Relaxed structures from a DFT study of N(CH3)2 adsorbed on Si-terminated tetragonal MoSi2(112) precovered with 14.5 Si per nm²

They can include metastable forms and reference structures, such as a clean host or a free molecule. Learned potentials proposed many of the starting structures, and made any amorphous part.

A slab (Mo24Si78), relaxed in rev-vdW-DF2 with the first 48 atoms held:
102
Lattice="12.8556 0 0 -3.222 9.6417 0 0 0 25" pbc="T T F"
Si 3.178 3.18 6
Si 9.606 3.18 6
Si -0.039 6.394 6
Si 6.389 6.394 6
Si 3.172 9.608 6
Si 9.6 9.608 6
Si 5.609 2.397 6.673
Si 12.036 2.397 6.673
Si 2.392 5.611 6.673
Si 8.82 5.611 6.673
Si -0.825 8.825 6.673
Si 5.603 8.825 6.673
Mo 1.581 1.583 7.321
Mo 8.009 1.583 7.321
Mo 4.793 4.797 7.321
Mo 11.22 4.797 7.321
Mo 1.576 8.011 7.321
Mo 8.004 8.011 7.321
Si 3.982 0.769 7.968
Si 10.41 0.769 7.968
Si 0.765 3.983 7.968
Si 7.193 3.983 7.968
Si 3.977 7.197 7.968
Si 10.404 7.197 7.968
Si 3.196 3.199 8.641
Si 9.624 3.199 8.641
Si -0.02 6.413 8.641
Si 6.407 6.413 8.641
Si 3.191 9.627 8.641
Si 9.619 9.627 8.641
Mo 5.597 2.385 9.289
Mo 12.024 2.385 9.289
Mo 2.38 5.599 9.289
Mo 8.808 5.599 9.289
Mo -0.836 8.813 9.289
Mo 5.591 8.813 9.289
Si 1.57 1.571 9.937
Si 7.997 1.571 9.937
Si 4.781 4.785 9.937
Si 11.209 4.785 9.937
Si 1.564 7.999 9.937
Si 7.992 7.999 9.937
Si 4 0.787 10.609
Si 10.428 0.787 10.609
Si 0.784 4.001 10.609
Si 7.212 4.001 10.609
Si 3.995 7.215 10.609
Si 10.423 7.215 10.609
Mo 3.177 3.213 11.298
Mo 9.62 3.209 11.322
Mo -0.036 6.408 11.307
Mo 6.394 6.387 11.296
Mo 3.194 9.617 11.278
Mo 9.618 9.593 11.297
Si 5.584 2.388 11.892
Si 12.062 2.368 11.863
Si 2.367 5.624 11.883
Si 8.815 5.602 11.912
Si 5.612 8.801 11.875
Si -0.843 8.813 11.957
Si 1.592 8.043 12.533
Si 1.578 1.55 12.611
Si 8.016 1.559 12.576
Si 4.814 4.833 12.588
Si 11.241 4.802 12.586
Si 8.013 8.005 12.628
Mo 4.037 0.826 13.17
Mo 10.435 0.774 13.156
Mo 0.8 3.991 13.242
Mo 3.991 7.269 13.184
Mo 7.192 3.999 13.29
Mo -2.385 7.179 13.366
Si 0.025 6.448 13.849
Si 6.44 0.039 13.868
Si 9.464 3.011 13.874
Si 3.134 3.109 13.893
Si -3.151 9.632 13.928
Si 6.266 6.508 14.011
Si 11.788 2.563 14.43
Si 5.579 2.377 14.547
Si 2.812 5.464 14.469
Si 8.562 5.952 14.473
Si 5.602 8.995 14.57
Si 1.113 8.44 14.96
Si 2.929 1.021 15.495
Si -1.297 8.551 15.471
Si 11.075 0.163 15.579
Si 1.038 2.675 15.621
Si 7.913 3.327 15.841
Si 0.596 5.001 15.803
Si -1.713 5.935 15.772
Si 3.266 7.68 15.761
Si 6.218 5.008 15.86
Si 9.083 7.764 15.88
Si 10.29 3.73 16.134
Si 7.028 1.088 16.199
Si 4.106 3.917 16.21
Si 4.759 1.746 16.919
Si 11.852 2.049 16.932
Si 5.079 8.875 16.938
Si 2.574 5.666 16.962
Si -2.049 7.556 17.504

A slab (Mo24Si78), relaxed in rev-vdW-DF2 with the first 48 atoms held:
102
Lattice="12.8556 0 0 -3.222 9.6417 0 0 0 25" pbc="T T F"
Si 3.178 3.18 6
Si 9.606 3.18 6
Si -0.039 6.394 6
Si 6.389 6.394 6
Si 3.172 9.608 6
Si 9.6 9.608 6
Si 5.609 2.397 6.673
Si 12.036 2.397 6.673
Si 2.392 5.611 6.673
Si 8.82 5.611 6.673
Si -0.825 8.825 6.673
Si 5.603 8.825 6.673
Mo 1.581 1.583 7.321
Mo 8.009 1.583 7.321
Mo 4.793 4.797 7.321
Mo 11.22 4.797 7.321
Mo 1.576 8.011 7.321
Mo 8.004 8.011 7.321
Si 3.982 0.769 7.968
Si 10.41 0.769 7.968
Si 0.765 3.983 7.968
Si 7.193 3.983 7.968
Si 3.977 7.197 7.968
Si 10.404 7.197 7.968
Si 3.196 3.199 8.641
Si 9.624 3.199 8.641
Si -0.02 6.413 8.641
Si 6.407 6.413 8.641
Si 3.191 9.627 8.641
Si 9.619 9.627 8.641
Mo 5.597 2.385 9.289
Mo 12.024 2.385 9.289
Mo 2.38 5.599 9.289
Mo 8.808 5.599 9.289
Mo -0.836 8.813 9.289
Mo 5.591 8.813 9.289
Si 1.57 1.571 9.937
Si 7.997 1.571 9.937
Si 4.781 4.785 9.937
Si 11.209 4.785 9.937
Si 1.564 7.999 9.937
Si 7.992 7.999 9.937
Si 4 0.787 10.609
Si 10.428 0.787 10.609
Si 0.784 4.001 10.609
Si 7.212 4.001 10.609
Si 3.995 7.215 10.609
Si 10.423 7.215 10.609
Mo 6.41 6.407 11.221
Mo 3.182 3.199 11.281
Mo 9.61 3.191 11.29
Mo 3.184 9.614 11.282
Mo 9.608 9.628 11.281
Mo -0.023 6.4 11.358
Si 5.611 2.392 11.893
Si 12.013 2.385 11.925
Si 8.779 5.618 11.925
Si -0.849 8.824 11.92
Si 5.593 8.789 11.926
Si 2.387 5.583 11.954
Si 4.838 4.849 12.456
Si 11.18 4.818 12.475
Si 1.577 1.6 12.64
Si 7.982 1.59 12.561
Si 8.022 8.017 12.565
Si 1.641 8.052 12.611
Mo 4.007 0.809 13.185
Mo 7.197 4.026 13.22
Mo 4.053 7.165 13.202
Mo 10.386 0.784 13.279
Mo 0.716 4.022 13.311
Mo 10.436 7.229 13.293
Si 3.164 3.192 13.82
Si 9.61 9.63 13.834
Si 6.3 0.077 13.925
Si 9.585 3.208 13.88
Si 0.07 6.541 13.945
Si 8.116 6.166 14.414
Si 6.184 7.984 14.396
Si 5.42 2.728 14.503
Si -0.588 2.261 14.645
Si -0.653 8.867 14.579
Si 5.582 5.537 14.656
Si 2.34 6.028 14.698
Si -1.541 4.913 14.823
Si 8.389 0.954 14.987
Si 3.722 8.222 15.607
Si 3.477 1.409 15.719
Si 7.674 3.093 15.702
Si 1.816 3.438 15.762
Si 9.75 8.079 15.828
Si 7.67 9.614 15.778
Si 9.839 4.033 16.517
Si 0.794 1.506 16.683
Si 4.68 4.674 16.797
Si 8.678 6.137 16.778
Si 5.756 8.594 16.831
Si 11.394 2.049 16.911
Si 5.49 2.429 16.934
Si 2.403 5.394 17.015
Si -1.129 9.146 16.968
Si 6.342 6.305 17.091

A slab (Mo24Si78), relaxed in rev-vdW-DF2 with the first 48 atoms held:
102
Lattice="12.8556 0 0 -3.222 9.6417 0 0 0 25" pbc="T T F"
Si 3.178 3.18 6
Si 9.606 3.18 6
Si -0.039 6.394 6
Si 6.389 6.394 6
Si 3.172 9.608 6
Si 9.6 9.608 6
Si 5.609 2.397 6.673
Si 12.036 2.397 6.673
Si 2.392 5.611 6.673
Si 8.82 5.611 6.673
Si -0.825 8.825 6.673
Si 5.603 8.825 6.673
Mo 1.581 1.583 7.321
Mo 8.009 1.583 7.321
Mo 4.793 4.797 7.321
Mo 11.22 4.797 7.321
Mo 1.576 8.011 7.321
Mo 8.004 8.011 7.321
Si 3.982 0.769 7.968
Si 10.41 0.769 7.968
Si 0.765 3.983 7.968
Si 7.193 3.983 7.968
Si 3.977 7.197 7.968
Si 10.404 7.197 7.968
Si 3.196 3.199 8.641
Si 9.624 3.199 8.641
Si -0.02 6.413 8.641
Si 6.407 6.413 8.641
Si 3.191 9.627 8.641
Si 9.619 9.627 8.641
Mo 5.597 2.385 9.289
Mo 12.024 2.385 9.289
Mo 2.38 5.599 9.289
Mo 8.808 5.599 9.289
Mo -0.836 8.813 9.289
Mo 5.591 8.813 9.289
Si 1.57 1.571 9.937
Si 7.997 1.571 9.937
Si 4.781 4.785 9.937
Si 11.209 4.785 9.937
Si 1.564 7.999 9.937
Si 7.992 7.999 9.937
Si 4 0.787 10.609
Si 10.428 0.787 10.609
Si 0.784 4.001 10.609
Si 7.212 4.001 10.609
Si 3.995 7.215 10.609
Si 10.423 7.215 10.609
Mo 3.189 3.189 11.286
Mo 9.619 3.2 11.314
Mo -0.039 6.404 11.307
Mo 6.399 6.416 11.307
Mo 3.18 9.621 11.292
Mo 9.623 9.595 11.303
Si 5.576 2.388 11.914
Si 12.051 2.393 11.868
Si 2.379 5.609 11.893
Si 8.81 5.603 11.92
Si 5.621 8.812 11.873
Si -0.848 8.803 11.951
Si 1.602 8.023 12.489
Si 1.596 1.575 12.592
Si 8.028 1.615 12.564
Si 4.811 4.803 12.568
Si 11.22 4.785 12.624
Si 8.012 8.031 12.632
Mo 10.428 0.838 13.18
Mo 0.833 3.989 13.235
Mo 7.175 4 13.193
Mo 3.996 7.253 13.179
Mo 4.013 0.74 13.271
Mo 10.415 7.167 13.372
Si 6.487 0.019 13.821
Si 3.221 3.139 13.846
Si 0.011 6.406 13.841
Si 12.819 0.071 13.898
Si 6.289 6.449 13.936
Si 9.397 3.078 14.034
Si 11.789 2.653 14.429
Si 2.909 5.415 14.52
Si 5.585 9.025 14.501
Si 8.748 5.596 14.557
Si 5.927 2.177 14.673
Si -0.988 9.089 14.794
Si 1.376 8.268 14.937
Si 1.026 2.697 15.649
Si 6.325 4.615 15.571
Si 10.928 0.402 15.704
Si 3.207 1.569 15.71
Si 9.334 8.167 15.739
Si 0.714 5.015 15.82
Si -1.474 6.138 15.842
Si 3.571 7.573 15.848
Si 10.278 3.99 16.173
Si 7.144 7.159 16.206
Si 4.19 3.944 16.381
Si 11.849 2.278 16.941
Si 5.566 8.855 16.87
Si 5.177 1.883 17.049
Si 8.166 5.106 16.989
Si 2.668 5.661 17.039
Si -1.522 8.217 17.105

A slab (Mo24Si78), relaxed in rev-vdW-DF2 with the first 48 atoms held:
102
Lattice="12.8556 0 0 -3.222 9.6417 0 0 0 25" pbc="T T F"
Si 3.178 3.18 6
Si 9.606 3.18 6
Si -0.039 6.394 6
Si 6.389 6.394 6
Si 3.172 9.608 6
Si 9.6 9.608 6
Si 5.609 2.397 6.673
Si 12.036 2.397 6.673
Si 2.392 5.611 6.673
Si 8.82 5.611 6.673
Si -0.825 8.825 6.673
Si 5.603 8.825 6.673
Mo 1.581 1.583 7.321
Mo 8.009 1.583 7.321
Mo 4.793 4.797 7.321
Mo 11.22 4.797 7.321
Mo 1.576 8.011 7.321
Mo 8.004 8.011 7.321
Si 3.982 0.769 7.968
Si 10.41 0.769 7.968
Si 0.765 3.983 7.968
Si 7.193 3.983 7.968
Si 3.977 7.197 7.968
Si 10.404 7.197 7.968
Si 3.196 3.199 8.641
Si 9.624 3.199 8.641
Si -0.02 6.413 8.641
Si 6.407 6.413 8.641
Si 3.191 9.627 8.641
Si 9.619 9.627 8.641
Mo 5.597 2.385 9.289
Mo 12.024 2.385 9.289
Mo 2.38 5.599 9.289
Mo 8.808 5.599 9.289
Mo -0.836 8.813 9.289
Mo 5.591 8.813 9.289
Si 1.57 1.571 9.937
Si 7.997 1.571 9.937
Si 4.781 4.785 9.937
Si 11.209 4.785 9.937
Si 1.564 7.999 9.937
Si 7.992 7.999 9.937
Si 4 0.787 10.609
Si 10.428 0.787 10.609
Si 0.784 4.001 10.609
Si 7.212 4.001 10.609
Si 3.995 7.215 10.609
Si 10.423 7.215 10.609
Mo 9.607 9.613 11.221
Mo 3.183 3.183 11.292
Mo 9.631 3.207 11.301
Mo -0.013 6.406 11.316
Mo 6.397 6.394 11.256
Mo 3.165 9.623 11.309
Si 5.596 2.379 11.913
Si 12.033 2.37 11.882
Si 2.376 5.619 11.912
Si 8.816 5.606 11.903
Si -0.839 8.794 11.9
Si 5.595 8.787 11.901
Si 7.999 1.61 12.526
Si 8.035 8.04 12.548
Si 1.511 1.592 12.618
Si -1.592 4.836 12.603
Si 4.849 4.81 12.575
Si 1.597 7.978 12.599
Mo 10.375 0.805 13.158
Mo 7.251 4.019 13.189
Mo 4.041 7.229 13.237
Mo 10.411 7.235 13.184
Mo 4.025 0.774 13.32
Mo 0.811 4.02 13.255
Si 3.16 3.102 13.812
Si 9.663 3.17 13.836
Si 3.192 9.625 13.866
Si -0.115 6.337 14.03
Si 6.117 6.075 14.33
Si -1.369 9.352 14.299
Si -0.767 2.363 14.44
Si 8.531 6.006 14.41
Si 9.145 9.399 14.35
Si 2.861 5.351 14.499
Si 6.071 8.539 14.537
Si 5.629 2.65 14.602
Si 8.268 1.127 15.083
Si 1.013 8.367 15.127
Si 10.59 6.33 15.715
Si 3.147 7.545 15.736
Si 1.363 3.375 15.838
Si 7.991 3.51 15.772
Si 3.258 1.616 15.922
Si 10.45 3.924 16.018
Si -0.748 9.088 16.551
Si 6.758 5.76 16.661
Si 8.846 9.321 16.729
Si -0.684 2.272 16.806
Si 6.746 8.158 16.844
Si 5.364 2.293 16.935
Si 2.59 5.357 16.908
Si 4.618 9.148 16.875
Si 4.804 4.553 16.966
Si -2.374 7.794 17.712

A slab (C2H6Mo24NSi78), relaxed in rev-vdW-DF2 with the first 48 atoms held:
111
Lattice="12.8556 0 0 -3.222 9.6417 0 0 0 27.5" pbc="T T F"
Si 3.178 3.18 6
Si 9.606 3.18 6
Si -0.039 6.394 6
Si 6.389 6.394 6
Si 3.172 9.608 6
Si 9.6 9.608 6
Si 5.609 2.397 6.673
Si 12.036 2.397 6.673
Si 2.392 5.611 6.673
Si 8.82 5.611 6.673
Si -0.825 8.825 6.673
Si 5.603 8.825 6.673
Mo 1.581 1.583 7.321
Mo 8.009 1.583 7.321
Mo 4.793 4.797 7.321
Mo 11.22 4.797 7.321
Mo 1.576 8.011 7.321
Mo 8.004 8.011 7.321
Si 3.982 0.769 7.968
Si 10.41 0.769 7.968
Si 0.765 3.983 7.968
Si 7.193 3.983 7.968
Si 3.977 7.197 7.968
Si 10.404 7.197 7.968
Si 3.196 3.199 8.641
Si 9.624 3.199 8.641
Si -0.02 6.413 8.641
Si 6.407 6.413 8.641
Si 3.191 9.627 8.641
Si 9.619 9.627 8.641
Mo 5.597 2.385 9.289
Mo 12.024 2.385 9.289
Mo 2.38 5.599 9.289
Mo 8.808 5.599 9.289
Mo -0.836 8.813 9.289
Mo 5.591 8.813 9.289
Si 1.57 1.571 9.937
Si 7.997 1.571 9.937
Si 4.781 4.785 9.937
Si 11.209 4.785 9.937
Si 1.564 7.999 9.937
Si 7.992 7.999 9.937
Si 4 0.787 10.609
Si 10.428 0.787 10.609
Si 0.784 4.001 10.609
Si 7.212 4.001 10.609
Si 3.995 7.215 10.609
Si 10.423 7.215 10.609
Mo 6.406 6.406 11.206
Mo 3.181 3.201 11.286
Mo 9.617 3.181 11.281
Mo 3.187 9.62 11.304
Mo 9.601 9.623 11.292
Mo -0.035 6.406 11.359
Si 5.62 2.389 11.895
Si 12.022 2.38 11.934
Si 2.377 5.589 11.937
Si 8.781 5.612 11.91
Si -0.851 8.833 11.924
Si 5.586 8.799 11.906
Si 4.828 4.849 12.456
Si 11.19 4.816 12.48
Si 7.995 1.59 12.568
Si 8.026 8.008 12.562
Si 1.619 8.059 12.622
Si 1.582 1.599 12.681
Mo 4.025 0.824 13.205
Mo 7.226 4.019 13.203
Mo 4.036 7.188 13.164
Mo 10.382 0.779 13.303
Mo 0.726 4.034 13.32
Mo 10.411 7.208 13.311
Si 3.18 3.215 13.834
Si 9.594 3.201 13.845
Si 12.849 0.007 13.858
Si 6.314 0.026 13.966
Si 0.018 6.542 13.951
Si 6.186 8.041 14.325
Si 8.141 6.16 14.414
Si 5.454 2.751 14.49
Si 5.625 5.601 14.566
Si 2.308 5.982 14.605
Si -0.685 8.917 14.584
Si -0.621 2.327 14.685
Si 11.182 4.915 14.859
Si 8.405 0.934 15.064
Si 3.695 8.051 15.623
Si 7.721 3.106 15.706
Si 10.99 0.047 15.791
Si 3.551 1.469 15.764
Si 1.875 3.509 15.807
Si 9.781 8.1 15.841
Si 0.785 1.583 16.684
Si 9.751 4.185 16.711
Si 5.815 8.611 16.672
Si 4.877 4.99 16.759
Si 8.558 6.275 16.768
Si 11.4 2.15 16.934
Si 5.544 2.676 16.942
Si 2.531 5.544 16.961
Si -1.134 9.22 16.959
Si 6.404 6.496 17.776
N 6.499 6.476 19.5
H 8.408 7.37 19.567
H 4.599 5.59 19.738
C 7.527 7.222 20.209
C 5.335 6.166 20.318
H 7.165 8.218 20.53
H 4.837 7.083 20.689
H 7.848 6.67 21.109
H 5.634 5.562 21.192

A slab (C2H6Mo24NSi78), relaxed in rev-vdW-DF2 with the first 48 atoms held:
111
Lattice="12.8556 0 0 -3.222 9.6417 0 0 0 27.5" pbc="T T F"
Si 3.178 3.18 6
Si 9.606 3.18 6
Si -0.039 6.394 6
Si 6.389 6.394 6
Si 3.172 9.608 6
Si 9.6 9.608 6
Si 5.609 2.397 6.673
Si 12.036 2.397 6.673
Si 2.392 5.611 6.673
Si 8.82 5.611 6.673
Si -0.825 8.825 6.673
Si 5.603 8.825 6.673
Mo 1.581 1.583 7.321
Mo 8.009 1.583 7.321
Mo 4.793 4.797 7.321
Mo 11.22 4.797 7.321
Mo 1.576 8.011 7.321
Mo 8.004 8.011 7.321
Si 3.982 0.769 7.968
Si 10.41 0.769 7.968
Si 0.765 3.983 7.968
Si 7.193 3.983 7.968
Si 3.977 7.197 7.968
Si 10.404 7.197 7.968
Si 3.196 3.199 8.641
Si 9.624 3.199 8.641
Si -0.02 6.413 8.641
Si 6.407 6.413 8.641
Si 3.191 9.627 8.641
Si 9.619 9.627 8.641
Mo 5.597 2.385 9.289
Mo 12.024 2.385 9.289
Mo 2.38 5.599 9.289
Mo 8.808 5.599 9.289
Mo -0.836 8.813 9.289
Mo 5.591 8.813 9.289
Si 1.57 1.571 9.937
Si 7.997 1.571 9.937
Si 4.781 4.785 9.937
Si 11.209 4.785 9.937
Si 1.564 7.999 9.937
Si 7.992 7.999 9.937
Si 4 0.787 10.609
Si 10.428 0.787 10.609
Si 0.784 4.001 10.609
Si 7.212 4.001 10.609
Si 3.995 7.215 10.609
Si 10.423 7.215 10.609
Mo 6.406 6.406 11.206
Mo 3.181 3.201 11.286
Mo 9.617 3.181 11.282
Mo 3.187 9.62 11.304
Mo 9.601 9.623 11.292
Mo -0.035 6.406 11.359
Si 5.62 2.389 11.895
Si 12.021 2.381 11.935
Si 2.377 5.589 11.937
Si 8.78 5.612 11.91
Si -0.851 8.833 11.923
Si 5.586 8.799 11.906
Si 4.828 4.849 12.456
Si 11.19 4.816 12.48
Si 7.995 1.589 12.568
Si 8.025 8.008 12.562
Si 1.618 8.059 12.622
Si 1.582 1.599 12.681
Mo 4.025 0.824 13.205
Mo 7.226 4.018 13.204
Mo 4.036 7.188 13.164
Mo 10.382 0.779 13.303
Mo 0.726 4.034 13.319
Mo 10.41 7.208 13.311
Si 3.179 3.215 13.834
Si 9.593 3.2 13.845
Si 12.849 0.008 13.858
Si 6.313 0.025 13.967
Si 0.016 6.544 13.951
Si 6.186 8.041 14.324
Si 8.142 6.16 14.414
Si 5.453 2.751 14.489
Si 5.626 5.603 14.566
Si 2.305 5.984 14.604
Si -0.694 8.924 14.582
Si -0.623 2.329 14.686
Si 11.187 4.911 14.859
Si 8.405 0.933 15.063
Si 3.693 8.048 15.624
Si 7.72 3.105 15.706
Si 10.989 0.047 15.791
Si 3.55 1.47 15.764
Si 1.876 3.511 15.808
Si 9.778 8.098 15.842
Si 0.781 1.59 16.686
Si 9.75 4.183 16.708
Si 5.814 8.61 16.671
Si 4.877 4.99 16.759
Si 8.558 6.272 16.77
Si 11.396 2.151 16.935
Si 5.543 2.675 16.941
Si 2.532 5.547 16.961
Si -1.14 9.226 16.958
Si 6.404 6.497 17.775
N 6.498 6.482 19.5
H 8.409 7.373 19.567
H 4.591 5.611 19.74
C 7.524 7.234 20.206
C 5.326 6.193 20.315
H 7.163 8.235 20.515
H 4.831 7.119 20.666
H 7.839 6.691 21.114
H 5.615 5.603 21.202

A slab (C2H6Mo24NSi78), relaxed in rev-vdW-DF2 with the first 48 atoms held:
111
Lattice="12.8556 0 0 -3.222 9.6417 0 0 0 27.5" pbc="T T F"
Si 3.178 3.18 6
Si 9.606 3.18 6
Si -0.039 6.394 6
Si 6.389 6.394 6
Si 3.172 9.608 6
Si 9.6 9.608 6
Si 5.609 2.397 6.673
Si 12.036 2.397 6.673
Si 2.392 5.611 6.673
Si 8.82 5.611 6.673
Si -0.825 8.825 6.673
Si 5.603 8.825 6.673
Mo 1.581 1.583 7.321
Mo 8.009 1.583 7.321
Mo 4.793 4.797 7.321
Mo 11.22 4.797 7.321
Mo 1.576 8.011 7.321
Mo 8.004 8.011 7.321
Si 3.982 0.769 7.968
Si 10.41 0.769 7.968
Si 0.765 3.983 7.968
Si 7.193 3.983 7.968
Si 3.977 7.197 7.968
Si 10.404 7.197 7.968
Si 3.196 3.199 8.641
Si 9.624 3.199 8.641
Si -0.02 6.413 8.641
Si 6.407 6.413 8.641
Si 3.191 9.627 8.641
Si 9.619 9.627 8.641
Mo 5.597 2.385 9.289
Mo 12.024 2.385 9.289
Mo 2.38 5.599 9.289
Mo 8.808 5.599 9.289
Mo -0.836 8.813 9.289
Mo 5.591 8.813 9.289
Si 1.57 1.571 9.937
Si 7.997 1.571 9.937
Si 4.781 4.785 9.937
Si 11.209 4.785 9.937
Si 1.564 7.999 9.937
Si 7.992 7.999 9.937
Si 4 0.787 10.609
Si 10.428 0.787 10.609
Si 0.784 4.001 10.609
Si 7.212 4.001 10.609
Si 3.995 7.215 10.609
Si 10.423 7.215 10.609
Mo 6.413 6.407 11.223
Mo 3.186 3.199 11.275
Mo 9.609 3.184 11.294
Mo 3.182 9.614 11.277
Mo 9.611 9.629 11.296
Mo -0.026 6.402 11.364
Si 5.615 2.391 11.886
Si 12 2.38 11.947
Si 2.388 5.586 11.941
Si 8.778 5.613 11.93
Si -0.851 8.825 11.919
Si 5.597 8.793 11.921
Si 4.84 4.849 12.445
Si 11.175 4.813 12.475
Si 1.582 1.612 12.625
Si 7.977 1.581 12.565
Si 1.643 8.048 12.603
Si 8.027 8.009 12.559
Mo 4.006 0.819 13.186
Mo 7.189 4.016 13.219
Mo 4.055 7.166 13.197
Mo 10.381 0.759 13.292
Mo 0.733 4.026 13.311
Mo 10.423 7.219 13.304
Si 3.157 3.221 13.805
Si -3.21 9.638 13.848
Si 6.291 0.067 13.919
Si 9.573 3.188 13.888
Si 0.069 6.546 13.961
Si 8.106 6.133 14.43
Si 6.179 7.979 14.382
Si 5.41 2.705 14.5
Si -0.61 8.854 14.544
Si 5.569 5.522 14.646
Si -0.416 2.243 14.711
Si 2.355 6.001 14.66
Si -1.52 4.907 14.809
Si 8.366 0.926 14.974
Si 3.723 8.223 15.607
Si 3.436 1.461 15.705
Si 7.646 3.059 15.692
Si 1.827 3.463 15.801
Si 9.613 7.986 15.8
Si 7.638 9.54 15.782
Si 9.845 3.957 16.426
Si 11.326 2.014 16.83
Si 4.694 4.648 16.801
Si 8.665 6.036 16.821
Si -1.496 9.346 16.78
Si 5.478 2.4 16.936
Si 5.738 8.554 16.863
Si 2.45 5.43 16.978
Si 6.341 6.268 17.099
Si 0.767 1.848 17.154
H -1.197 6.675 17.596
N -0.83 8.66 18.217
H 0.434 6.945 18.261
C -0.632 7.226 18.363
H 2.887 0.874 19.092
H 0.997 9.327 19.084
C -0.097 9.447 19.198
H -0.982 6.888 19.356
H -0.373 9.13 20.219

A slab (C2H6Mo24NSi78), relaxed in rev-vdW-DF2 with the first 48 atoms held:
111
Lattice="12.8556 0 0 -3.222 9.6417 0 0 0 27.5" pbc="T T F"
Si 3.178 3.18 6
Si 9.606 3.18 6
Si -0.039 6.394 6
Si 6.389 6.394 6
Si 3.172 9.608 6
Si 9.6 9.608 6
Si 5.609 2.397 6.673
Si 12.036 2.397 6.673
Si 2.392 5.611 6.673
Si 8.82 5.611 6.673
Si -0.825 8.825 6.673
Si 5.603 8.825 6.673
Mo 1.581 1.583 7.321
Mo 8.009 1.583 7.321
Mo 4.793 4.797 7.321
Mo 11.22 4.797 7.321
Mo 1.576 8.011 7.321
Mo 8.004 8.011 7.321
Si 3.982 0.769 7.968
Si 10.41 0.769 7.968
Si 0.765 3.983 7.968
Si 7.193 3.983 7.968
Si 3.977 7.197 7.968
Si 10.404 7.197 7.968
Si 3.196 3.199 8.641
Si 9.624 3.199 8.641
Si -0.02 6.413 8.641
Si 6.407 6.413 8.641
Si 3.191 9.627 8.641
Si 9.619 9.627 8.641
Mo 5.597 2.385 9.289
Mo 12.024 2.385 9.289
Mo 2.38 5.599 9.289
Mo 8.808 5.599 9.289
Mo -0.836 8.813 9.289
Mo 5.591 8.813 9.289
Si 1.57 1.571 9.937
Si 7.997 1.571 9.937
Si 4.781 4.785 9.937
Si 11.209 4.785 9.937
Si 1.564 7.999 9.937
Si 7.992 7.999 9.937
Si 4 0.787 10.609
Si 10.428 0.787 10.609
Si 0.784 4.001 10.609
Si 7.212 4.001 10.609
Si 3.995 7.215 10.609
Si 10.423 7.215 10.609
Mo 6.406 6.406 11.206
Mo 3.181 3.201 11.286
Mo 9.617 3.181 11.282
Mo 3.187 9.62 11.304
Mo 9.601 9.623 11.292
Mo -0.035 6.406 11.359
Si 5.619 2.389 11.895
Si 12.022 2.381 11.934
Si 2.377 5.589 11.937
Si 8.781 5.612 11.91
Si -0.851 8.833 11.924
Si 5.586 8.799 11.906
Si 4.828 4.849 12.456
Si 11.19 4.816 12.48
Si 7.995 1.589 12.568
Si 8.026 8.008 12.562
Si 1.619 8.059 12.622
Si 1.582 1.599 12.681
Mo 4.025 0.824 13.205
Mo 7.226 4.018 13.203
Mo 4.036 7.188 13.164
Mo 10.382 0.779 13.303
Mo 0.726 4.034 13.319
Mo 10.411 7.208 13.311
Si 3.18 3.214 13.834
Si 9.593 3.201 13.845
Si 12.849 0.008 13.858
Si 6.313 0.026 13.966
Si 0.017 6.543 13.951
Si 6.186 8.041 14.325
Si 8.142 6.16 14.414
Si 5.454 2.75 14.489
Si 5.626 5.602 14.566
Si 2.307 5.983 14.605
Si -0.689 8.92 14.583
Si -0.623 2.328 14.685
Si 11.183 4.914 14.859
Si 8.405 0.934 15.064
Si 3.694 8.051 15.623
Si 7.72 3.106 15.706
Si 10.989 0.048 15.792
Si 3.55 1.469 15.764
Si 1.875 3.509 15.807
Si 9.78 8.099 15.842
Si 0.782 1.585 16.684
Si 9.749 4.185 16.71
Si 5.814 8.61 16.672
Si 4.877 4.989 16.758
Si 8.557 6.275 16.769
Si 11.397 2.152 16.934
Si 5.543 2.676 16.941
Si 2.531 5.544 16.961
Si -1.136 9.223 16.959
Si 6.402 6.495 17.776
N 6.498 6.474 19.5
H 8.399 7.387 19.565
H 4.609 5.567 19.742
C 7.519 7.23 20.208
C 5.337 6.154 20.319
H 7.148 8.223 20.529
H 4.829 7.067 20.686
H 7.847 6.682 21.108
H 5.643 5.558 21.196
